Relaxed structures from a DFT study of SiF2 adsorbed on Si-terminated C54-TiSi2(111) precovered with 17.6 Si per nm²

They can include metastable forms and reference structures, such as a clean host or a free molecule. Learned potentials proposed many of the starting structures, and made any amorphous part.

A slab (F2Si73Ti24), relaxed in rev-vdW-DF2 with the first 30 atoms held:
99
Lattice="11.8869 0 0 -3.2621 11.4608 0 0 0 25" pbc="T T F"
Si 0.07 2.651 6
Si 6.014 2.651 6
Si 2.945 6.471 6
Si 8.889 6.471 6
Si -0.123 10.292 6
Si 5.82 10.292 6
Si 3.042 1.896 6.934
Si 8.986 1.896 6.934
Si -0.026 5.716 6.934
Si 5.917 5.716 6.934
Si 2.849 9.536 6.934
Si 8.792 9.536 6.934
Ti 5.072 0.384 7.256
Ti 11.016 0.384 7.256
Ti 2.004 4.204 7.256
Ti 7.947 4.204 7.256
Ti -1.065 8.024 7.256
Ti 4.879 8.024 7.256
Ti -0.968 3.448 8.19
Ti 4.975 3.448 8.19
Ti 1.907 7.269 8.19
Ti 7.85 7.269 8.19
Ti -1.162 11.089 8.19
Ti 4.782 11.089 8.19
Si 1.062 1.936 8.512
Si 7.005 1.936 8.512
Si 3.937 5.757 8.512
Si 9.88 5.757 8.512
Si 0.868 9.577 8.512
Si 6.812 9.577 8.512
Si 3.995 1.218 9.414
Si 9.957 1.211 9.431
Si 0.935 5.033 9.424
Si 6.853 5.011 9.429
Si -2.127 8.853 9.41
Si 3.789 8.859 9.423
Si 2.908 3.468 9.745
Si 8.845 3.481 9.732
Si -0.169 7.279 9.662
Si 5.752 7.289 9.687
Si 2.698 11.12 9.693
Si 8.653 11.09 9.704
Si 5.892 2.67 10.616
Si 2.923 6.548 10.618
Si 8.837 6.487 10.617
Si -0.232 10.304 10.602
Si 5.722 10.319 10.638
Si 0.017 2.725 10.659
Ti 2.042 1.144 11.038
Ti 7.954 1.194 11.033
Ti 7.746 8.769 10.965
Ti -1.024 5.011 11.097
Ti 4.871 4.957 11.067
Ti 1.799 8.838 11.084
Ti 4.907 0.337 11.93
Si 0.937 6.576 11.947
Ti -1.177 8.011 11.873
Ti 10.887 0.371 11.967
Ti 1.898 4.215 11.997
Si 6.807 6.516 11.975
Ti 4.777 7.983 12.01
Si 9.892 2.732 12.119
Ti 7.849 4.196 12.056
Si -2.22 10.299 12.098
Si 3.749 10.394 12.065
Si 3.96 2.701 12.268
Si 0.846 2.009 12.988
Si 6.661 1.91 13.1
Si 6.7 9.679 13.057
Si 3.572 5.91 13.153
Si 0.517 9.611 13.214
Si 9.869 5.83 13.32
Si 8.568 8.044 13.277
Si 8.75 0.476 13.428
Si 2.695 8.361 13.518
Si 2.676 0.358 13.553
Si 5.594 4.12 13.577
Si 0.262 5.348 13.877
Si 7.466 5.816 14.257
Si -2.917 11.161 14.289
Si 10.726 1.622 14.513
Si 9.02 3.385 14.458
Si 3.913 10.348 14.512
Si 5.325 6.765 14.593
Si 3.247 3.487 14.683
Si 0.845 3.343 14.906
Si 1.625 6.943 15.12
Si 6.032 0.834 15.161
Si 5.758 8.965 15.162
Si -1.883 7.732 15.262
Si 6.852 3.036 15.448
Si 3.745 1.247 15.454
Si 0.198 8.854 15.475
Si 8.138 9.24 15.46
Si 9.279 5.468 15.784
Si 3.553 5.629 15.778
Si 0.041 10.844 16.852
F -1.417 10.865 17.546
F 1.087 10.76 18.077

A slab (F2Si73Ti24), relaxed in rev-vdW-DF2 with the first 30 atoms held:
99
Lattice="11.8869 0 0 -3.2621 11.4608 0 0 0 25" pbc="T T F"
Si 0.07 2.651 6
Si 6.014 2.651 6
Si 2.945 6.471 6
Si 8.889 6.471 6
Si -0.123 10.292 6
Si 5.82 10.292 6
Si 3.042 1.896 6.934
Si 8.986 1.896 6.934
Si -0.026 5.716 6.934
Si 5.917 5.716 6.934
Si 2.849 9.536 6.934
Si 8.792 9.536 6.934
Ti 5.072 0.384 7.256
Ti 11.016 0.384 7.256
Ti 2.004 4.204 7.256
Ti 7.947 4.204 7.256
Ti -1.065 8.024 7.256
Ti 4.879 8.024 7.256
Ti -0.968 3.448 8.19
Ti 4.975 3.448 8.19
Ti 1.907 7.269 8.19
Ti 7.85 7.269 8.19
Ti -1.162 11.089 8.19
Ti 4.782 11.089 8.19
Si 1.062 1.936 8.512
Si 7.005 1.936 8.512
Si 3.937 5.757 8.512
Si 9.88 5.757 8.512
Si 0.868 9.577 8.512
Si 6.812 9.577 8.512
Si 4.005 1.185 9.426
Si 9.95 1.187 9.434
Si 0.954 5.042 9.405
Si 6.876 5.023 9.436
Si -2.126 8.82 9.441
Si 3.804 8.848 9.434
Si 2.89 3.441 9.625
Si 8.847 3.453 9.74
Si -0.142 7.275 9.722
Si 5.767 7.278 9.69
Si 2.733 11.115 9.749
Si 8.661 11.066 9.71
Si -0.013 2.685 10.599
Si 5.968 2.696 10.647
Si 2.818 6.506 10.598
Si 8.764 6.492 10.647
Si -0.218 10.306 10.651
Si 5.701 10.304 10.691
Ti -1.069 4.993 10.915
Ti 2 1.151 11.034
Ti 4.863 4.991 11.038
Ti 8.001 1.186 11.099
Ti 1.808 8.838 11.054
Ti 7.755 8.787 11.073
Ti 1.908 4.187 11.833
Ti 4.719 7.984 11.925
Ti 4.914 0.399 11.979
Ti 10.964 0.351 11.968
Si 3.933 2.735 11.969
Ti 7.79 4.197 12.049
Ti -1.129 7.963 11.982
Si 9.952 2.759 12.149
Si 6.756 6.554 12.129
Si -2.184 10.285 12.151
Si 0.957 6.53 12.25
Si 3.762 10.388 12.285
Si 0.845 2.109 13.11
Si 9.717 5.783 13.052
Si 6.887 1.883 13.241
Si -0.105 4.375 13.223
Si 3.499 5.819 13.157
Si 6.612 9.601 13.185
Si 0.61 9.653 13.251
Si 5.556 4.215 13.44
Si 2.66 8.175 13.374
Si 2.776 0.428 13.506
Si 8.985 0.515 13.542
Si 8.59 8.059 13.51
Si 9.299 3.623 14.306
Si 4.345 2.036 14.365
Si 2.574 3.687 14.43
Si 7.468 5.981 14.442
Si 5.287 7.008 14.482
Si -2.381 10.878 14.534
Si -0.494 7.279 14.578
Si 11.164 1.174 14.71
Si 3.915 10.595 14.756
Si 7.139 3.59 15.166
Si -0.91 4.931 15.397
Si 1.79 7.068 15.363
Si 5.796 9.128 15.363
Si 1.848 9.421 15.364
Si 6.291 1.32 15.546
Si -2.275 8.759 15.526
Si 3.653 5.541 15.71
Si 0.607 2.969 15.809
Si 7.65 8.936 16.869
F 7.414 7.632 17.791
F 7.753 10.168 17.904

A slab (F2Si73Ti24), relaxed in rev-vdW-DF2 with the first 30 atoms held:
99
Lattice="11.8869 0 0 -3.2621 11.4608 0 0 0 25" pbc="T T F"
Si 0.07 2.651 6
Si 6.014 2.651 6
Si 2.945 6.471 6
Si 8.889 6.471 6
Si -0.123 10.292 6
Si 5.82 10.292 6
Si 3.042 1.896 6.934
Si 8.986 1.896 6.934
Si -0.026 5.716 6.934
Si 5.917 5.716 6.934
Si 2.849 9.536 6.934
Si 8.792 9.536 6.934
Ti 5.072 0.384 7.256
Ti 11.016 0.384 7.256
Ti 2.004 4.204 7.256
Ti 7.947 4.204 7.256
Ti -1.065 8.024 7.256
Ti 4.879 8.024 7.256
Ti -0.968 3.448 8.19
Ti 4.975 3.448 8.19
Ti 1.907 7.269 8.19
Ti 7.85 7.269 8.19
Ti -1.162 11.089 8.19
Ti 4.782 11.089 8.19
Si 1.062 1.936 8.512
Si 7.005 1.936 8.512
Si 3.937 5.757 8.512
Si 9.88 5.757 8.512
Si 0.868 9.577 8.512
Si 6.812 9.577 8.512
Si 3.997 1.205 9.404
Si 9.961 1.214 9.425
Si 0.929 5.044 9.43
Si 6.855 5.021 9.422
Si -2.135 8.836 9.412
Si 3.789 8.857 9.425
Si 2.883 3.466 9.688
Si 8.854 3.485 9.729
Si -0.154 7.285 9.694
Si 5.745 7.282 9.681
Si 2.704 11.127 9.697
Si 8.646 11.08 9.696
Si 2.898 6.541 10.608
Si 8.843 6.484 10.622
Si -0.226 10.29 10.606
Si 5.705 10.312 10.643
Si 0.004 2.736 10.657
Si 5.955 2.688 10.653
Ti 1.999 1.106 10.976
Ti 7.976 1.188 11.034
Ti 7.73 8.765 10.957
Ti -1 5.031 11.143
Ti 4.876 4.957 11.062
Ti 1.805 8.847 11.078
Ti 4.884 0.374 11.911
Ti -1.188 8.001 11.902
Ti 10.889 0.371 11.969
Si 3.874 2.686 11.992
Ti 1.916 4.219 11.973
Si 6.802 6.512 11.969
Ti 4.772 7.991 12.003
Si 9.901 2.732 12.13
Ti 7.867 4.2 12.057
Si 0.969 6.618 12.07
Si -2.232 10.282 12.078
Si 3.716 10.414 12.117
Si 0.869 2.004 12.955
Si 6.677 9.687 13.045
Si 6.803 1.913 13.116
Si 3.51 5.948 13.137
Si 0.514 9.612 13.207
Si 9.877 5.849 13.342
Si 8.541 8.065 13.274
Si 2.576 0.283 13.521
Si 8.761 0.455 13.472
Si 2.708 8.422 13.527
Si 5.781 4.181 13.652
Si 0.218 5.194 13.876
Si 4.385 1.529 14.327
Si 7.49 5.889 14.287
Si -2.964 11.132 14.304
Si 3.176 3.625 14.394
Si 10.725 1.631 14.482
Si 9.044 3.405 14.494
Si 5.29 6.766 14.566
Si 3.82 10.475 14.575
Si 0.87 3.227 14.945
Si 1.608 6.85 15.007
Si 5.664 8.985 15.112
Si -1.789 7.785 15.215
Si 6.875 2.736 15.347
Si 8.102 9.189 15.449
Si 0.34 8.819 15.47
Si 9.325 5.507 15.775
Si 3.55 5.598 15.772
Si 5.841 0.56 15.929
Si 1.058 10.525 17.031
F -0.258 11.31 17.539
F 1.673 9.83 18.349

A slab (F2Si73Ti24), relaxed in rev-vdW-DF2 with the first 30 atoms held:
99
Lattice="11.8869 0 0 -3.2621 11.4608 0 0 0 25" pbc="T T F"
Si 0.07 2.651 6
Si 6.014 2.651 6
Si 2.945 6.471 6
Si 8.889 6.471 6
Si -0.123 10.292 6
Si 5.82 10.292 6
Si 3.042 1.896 6.934
Si 8.986 1.896 6.934
Si -0.026 5.716 6.934
Si 5.917 5.716 6.934
Si 2.849 9.536 6.934
Si 8.792 9.536 6.934
Ti 5.072 0.384 7.256
Ti 11.016 0.384 7.256
Ti 2.004 4.204 7.256
Ti 7.947 4.204 7.256
Ti -1.065 8.024 7.256
Ti 4.879 8.024 7.256
Ti -0.968 3.448 8.19
Ti 4.975 3.448 8.19
Ti 1.907 7.269 8.19
Ti 7.85 7.269 8.19
Ti -1.162 11.089 8.19
Ti 4.782 11.089 8.19
Si 1.062 1.936 8.512
Si 7.005 1.936 8.512
Si 3.937 5.757 8.512
Si 9.88 5.757 8.512
Si 0.868 9.577 8.512
Si 6.812 9.577 8.512
Si 3.977 1.202 9.422
Si 9.956 1.214 9.438
Si 0.934 5.022 9.448
Si 6.873 5.02 9.423
Si -2.133 8.825 9.413
Si 3.804 8.851 9.425
Si 2.915 3.444 9.679
Si 8.861 3.479 9.743
Si -0.131 7.274 9.718
Si 5.753 7.276 9.687
Si 2.696 11.113 9.691
Si 8.64 11.086 9.699
Si 5.918 2.681 10.592
Si 2.867 6.541 10.613
Si -0.259 10.317 10.611
Si -0.016 2.708 10.654
Si 8.864 6.456 10.666
Si 5.707 10.315 10.661
Ti 4.901 4.998 11.035
Ti 7.732 8.745 10.953
Ti 1.787 8.85 11.021
Ti 2.003 1.175 11.101
Ti 7.96 1.212 11.078
Ti -0.956 5.036 11.223
Ti 4.859 0.336 11.899
Ti 10.866 0.414 11.934
Ti 1.97 4.197 11.877
Ti -1.171 8.001 11.929
Ti 7.751 4.149 11.99
Si 6.858 6.538 12.035
Ti 4.789 8.012 12.007
Si -2.292 10.311 12.048
Si 3.998 2.692 12.1
Si 3.692 10.391 12.09
Si 9.883 2.8 12.183
Si 1.021 6.619 12.225
Si 6.586 1.871 13.144
Si 3.575 5.962 13.101
Si 6.748 9.69 13.078
Si 0.913 2.157 13.197
Si 0.535 9.61 13.183
Si 8.581 8.04 13.325
Si 8.682 0.399 13.436
Si 2.66 8.369 13.415
Si 2.59 0.29 13.602
Si 5.599 4.118 13.563
Si -1.554 6.036 13.594
Si 0.45 4.645 13.871
Si 3.282 3.598 14.289
Si 7.605 5.794 14.251
Si -2.997 11.071 14.262
Si 10.585 1.546 14.389
Si 8.935 3.524 14.409
Si 5.395 6.738 14.551
Si 3.852 10.367 14.561
Si -0.89 8.207 14.655
Si 1.515 6.68 14.797
Si 5.716 8.961 15.097
Si 5.954 0.87 15.313
Si 3.647 1.446 15.304
Si 6.82 3.038 15.41
Si 0.287 2.897 15.469
Si 1.336 8.968 15.525
Si 8.195 9.093 15.455
Si 3.527 5.582 15.627
Si 9.447 5.459 15.772
Si 1.935 1.847 16.849
F 1.293 0.567 17.587
F 2.354 2.851 18.035
